Relaxed crystal structures

Na2Li4Br3Cl3 (Cm), relaxed in r2SCAN:
{"group": "Cm", "cell": {"a": 7.36, "b": 12.697, "c": 6.47, "beta": 88.94}, "sites": [["Na", "2a", 0.17, 0, 0.478], ["Na", "2a", 0.8116, 0, 0.0138], ["Li", "4b", 0.3491, 0.178, -0.0023], ["Li", "4b", 0.679, 0.1637, 0.5285], ["Br", "2a", 0.1952, 0, 0.9285], ["Br", "4b", 0.3655, 0.1858, 0.3896], ["Cl", "2a", 0.8081, 0, 0.435], ["Cl", "4b", 0.6605, 0.1811, 0.89]]}

Na2Li4Br3Cl3 (Cm), relaxed in PBEsol:
{"group": "Cm", "cell": {"a": 7.373, "b": 12.695, "c": 6.359, "beta": 88.95}, "sites": [["Na", "2a", 0.17, 0, 0.468], ["Na", "2a", 0.8119, 0, 0.0068], ["Li", "4b", 0.3486, 0.1782, -0.0076], ["Li", "4b", 0.6783, 0.1636, 0.5245], ["Br", "2a", 0.1968, 0, 0.9292], ["Br", "4b", 0.3657, 0.1867, 0.389], ["Cl", "2a", 0.8072, 0, 0.4368], ["Cl", "4b", 0.6589, 0.1817, 0.8897]]}

Li2ZnCl4 (I-42m), relaxed in r2SCAN:
{"group": "I-42m", "cell": {"a": 5.596, "c": 10.398}, "sites": [["Zn", "2a", 0, 0, 0], ["Li", "4d", 0, 0.5, 0.25], ["Cl", "8i", 0.236, 0.236, 0.1246]]}

RbLiCl2 (P3121), relaxed in r2SCAN:
{"group": "P3_121", "cell": {"a": 7.128, "c": 8.026}, "sites": [["Li", "3a", 0.447, 0, "1/3"], ["Rb", "3b", 0.3533, 0, "5/6"], ["Cl", "6c", 0.4215, 0.2769, 0.2035]]}

Na2Li4Br3Cl3 (P4mm), relaxed in r2SCAN:
{"group": "P4mm", "cell": {"a": 3.857, "c": 16.787}, "sites": [["Na", "1a", 0, 0, 0], ["Br", "1a", 0, 0, 0.1715], ["Li", "1a", 0, 0, 0.3504], ["Cl", "1a", 0, 0, 0.5017], ["Li", "1a", 0, 0, 0.6924], ["Cl", "1a", 0, 0, 0.8364], ["Cl", "1b", 0.5, 0.5, -0.0064], ["Li", "1b", 0.5, 0.5, 0.1769], ["Br", "1b", 0.5, 0.5, 0.3356], ["Na", "1b", 0.5, 0.5, 0.509], ["Br", "1b", 0.5, 0.5, 0.6816], ["Li", "1b", 0.5, 0.5, 0.8455]]}

Na2Li4Br3Cl3 (P1), relaxed in r2SCAN:
{"group": "P1", "cell": {"a": 7.574, "b": 7.44, "c": 6.23, "alpha": 89.43, "beta": 89.68, "gamma": 58.38}, "sites": [["Na", "1a", 0.81, 0.19, 0.46], ["Na", "1a", 0.1946, 0.8215, 0.9653], ["Li", "1a", 0.8382, 0.532, -0.0018], ["Li", "1a", 0.48, 0.1773, 0.0232], ["Li", "1a", 0.1809, 0.4907, 0.5286], ["Li", "1a", 0.5083, 0.862, 0.5284], ["Br", "1a", 0.7965, 0.2113, 0.9383], ["Br", "1a", 0.2086, 0.8111, 0.4425], ["Br", "1a", 0.8419, 0.5482, 0.4053], ["Cl", "1a", 0.4667, 0.1785, 0.4019], ["Cl", "1a", 0.1676, 0.4776, 0.9046], ["Cl", "1a", 0.5304, 0.8537, 0.9047]]}

Na2Li4Br3Cl3 (P3m1), relaxed in r2SCAN:
{"group": "P3m1", "cell": {"a": 4.059, "c": 19.962}, "sites": [["Br", "1a", 0, 0, 0], ["Na", "1c", "2/3", "1/3", 0.0729], ["Br", "1b", "1/3", "2/3", 0.1775], ["Na", "1a", 0, 0, 0.2525], ["Br", "1c", "2/3", "1/3", 0.3588], ["Li", "1b", "1/3", "2/3", 0.4119], ["Cl", "1b", "1/3", "2/3", 0.5264], ["Li", "1c", "2/3", "1/3", 0.5664], ["Cl", "1c", "2/3", "1/3", 0.6811], ["Li", "1b", "1/3", "2/3", 0.7212], ["Cl", "1b", "1/3", "2/3", 0.8362], ["Li", "1a", 0, 0, 0.8768]]}
